Relaxed structures: Fm-3m SnF3(100) on F-43m InAs(100)

1 cell of SnF3(100) on 2 of InAs(100), with [01-1] along [001]; the film is strained by −0.8% and −0.8% in the plane and +0.3% along its normal. The learned potential PET-MAD placed the film on the substrate, for up to three pairs of terminations. DFT then relaxed up to 6 Å on each side of the interface, with the rest of the substrate held and the rest of the film rigid, and the same atoms of each slab alone.

The interface (16 As, 30 F, 16 In and 10 Sn atoms), relaxed in r2SCAN+rVV10:
72
Lattice="4.3047 4.3047 0 -4.3047 4.3047 0 0 0 57.6" pbc="T T F"
In -4.298 4.301 7.043
As -1.806 4.308 7.168
As 1.816 4.307 7.168
In -2.152 2.154 8.768
In 2.153 2.156 8.769
As 0 2.145 10.304
As 0 6.464 10.305
In 0 0 11.814
In 0 4.305 11.814
As -2.152 4.305 13.335
As 2.152 4.305 13.335
In -2.152 2.152 14.857
In 2.152 2.152 14.857
As 0 2.152 16.379
As 0 6.457 16.379
In 0 0 17.901
In 0 4.305 17.901
As -2.152 4.305 19.423
As 2.152 4.305 19.423
In -2.152 2.152 20.945
In 2.152 2.152 20.945
As 0 2.152 22.467
As 0 6.457 22.467
In 0 0 23.989
In 0 4.305 23.989
As -2.14 4.307 25.519
As 2.133 4.309 25.497
In 2.113 2.17 27.045
In 2.119 6.447 27.048
As -0.036 1.802 28.636
As -0.038 6.803 28.649
In -0.009 4.302 28.9
F 1.908 4.339 30.283
F -0.619 4.209 31.374
Sn -3.393 4.157 31.75
F 1.292 2.18 32.032
Sn 1.229 4.164 32.103
F 1.2 6.132 32.384
F 3.153 4.167 32.708
F 0.515 3.947 33.907
F -2.963 4.348 33.99
F 1.052 2.035 36.012
F 3.683 4.098 35.999
Sn -2.965 4.381 36.009
Sn 1.338 4.382 36.01
F -1.005 4.669 36.017
F 1.622 6.724 36.009
F -2.979 4.383 37.993
F 1.342 4.388 38.381
F 1.622 2.419 40.364
F -0.621 4.098 40.355
Sn -2.966 4.382 40.365
Sn 1.34 4.381 40.364
F 3.3 4.669 40.373
F 1.052 6.34 40.368
F 1.326 4.383 42.348
F -2.962 4.388 42.737
F 1.052 2.035 44.723
F 3.683 4.098 44.71
Sn -2.965 4.381 44.719
Sn 1.338 4.382 44.721
F -1.005 4.669 44.728
F 1.622 6.724 44.72
F -2.959 4.376 46.747
F 2.082 4.975 46.796
F -0.309 4.633 48.114
F 1.682 2.645 48.203
Sn 1.635 4.604 48.691
Sn -2.574 4.666 48.877
F 1.602 6.601 48.894
F 3.617 4.583 48.987
F 1.126 4.229 50.494

The strained slab of Fm-3m SnF3(100) alone (30 F and 10 Sn atoms), relaxed in r2SCAN+rVV10:
40
Lattice="4.3047 4.3047 0 -4.3047 4.3047 0 0 0 33.6" pbc="T T F"
F 1.211 4.301 6.648
F 3.62 4.638 8.22
Sn -2.612 4.708 8.295
F 1.597 6.655 8.278
Sn 1.628 4.655 8.469
F 1.662 2.689 8.934
F -0.327 4.676 8.985
F -2.933 4.441 10.412
F 2.033 5.006 10.366
F 1.052 2.084 12.448
F 3.683 4.147 12.435
Sn -2.965 4.43 12.444
Sn 1.338 4.431 12.445
F 1.622 6.773 12.444
F -1.005 4.718 12.453
F -2.979 4.433 14.428
F 1.342 4.437 14.816
F 1.622 2.469 16.799
F -0.622 4.147 16.79
Sn -2.967 4.431 16.801
Sn 1.34 4.43 16.799
F 3.3 4.718 16.808
F 1.052 6.389 16.803
F 1.325 4.433 18.783
F -2.962 4.437 19.172
F 3.683 4.147 21.145
F 1.052 2.084 21.158
Sn -2.965 4.43 21.154
Sn 1.338 4.431 21.156
F -1.005 4.718 21.163
F 1.622 6.773 21.155
F -2.96 4.425 23.182
F 2.082 5.024 23.232
F -0.309 4.682 24.549
F 1.682 2.694 24.639
Sn 1.635 4.653 25.126
Sn -2.574 4.715 25.312
F 1.602 6.651 25.329
F 3.617 4.633 25.422
F 1.125 4.278 26.929

The interface (16 As, 30 F, 16 In and 10 Sn atoms), relaxed in r2SCAN+rVV10:
72
Lattice="4.3047 4.3047 0 -4.3047 4.3047 0 0 0 60.48" pbc="T T F"
As 2.148 4.309 7.582
In 2.151 2.656 9.498
In 2.152 5.948 9.512
As 0.004 2.158 10.952
As -0.005 6.462 10.951
In -4.281 4.311 12.5
In -0.024 4.31 12.5
As -2.152 4.305 14.012
As 2.152 4.305 14.012
In -2.152 2.152 15.534
In 2.152 2.152 15.534
As 0 2.152 17.056
As 0 6.457 17.056
In 0 0 18.578
In 0 4.305 18.578
As -2.152 4.305 20.1
As 2.152 4.305 20.1
In -2.152 2.152 21.622
In 2.152 2.152 21.622
As 0 2.152 23.144
As 0 6.457 23.144
In 0 0 24.666
In 0 4.305 24.666
As -2.152 4.305 26.187
As 2.152 4.305 26.187
In -2.124 2.157 27.685
In -2.114 6.464 27.761
As -0.013 2.018 29.253
As 0.093 6.237 29.255
In -3.998 4.078 30.695
In -0.292 4.062 30.877
F 2.874 4.198 32.027
As -2.199 5.266 32.063
F 0.579 3.974 33.243
F 2.147 6.298 33.559
Sn 2.374 4.382 33.996
F 0.009 0.321 34.338
Sn -2.04 4.281 34.542
F -1.563 6.822 34.471
F 1.733 4.817 35.798
F 1.226 1.372 36.312
F -0.711 1.038 38.24
Sn 1.25 1.322 38.249
F -2.772 3.665 38.249
F 0.962 3.28 38.252
Sn 1.248 5.627 38.25
F -1.095 5.914 38.258
F 1.236 1.324 40.233
F 1.253 5.633 40.621
Sn 1.248 1.323 42.605
F -1.095 1.609 42.613
F 1.532 3.665 42.604
F -0.711 5.343 42.595
Sn 1.25 5.626 42.604
F 0.962 7.585 42.608
F 1.236 5.629 44.588
F 1.253 1.329 44.977
F -0.711 1.038 46.95
Sn 1.25 1.322 46.959
F 0.962 3.28 46.963
F -2.772 3.665 46.96
Sn 1.248 5.627 46.961
F -1.095 5.914 46.968
F 1.255 1.317 48.987
F 1.992 6.22 49.036
F 1.592 3.89 50.444
F -0.399 5.878 50.354
Sn 1.545 5.849 50.931
F -2.792 3.542 51.134
Sn -2.663 5.911 51.117
F -0.778 1.524 51.227
F 1.036 5.474 52.734
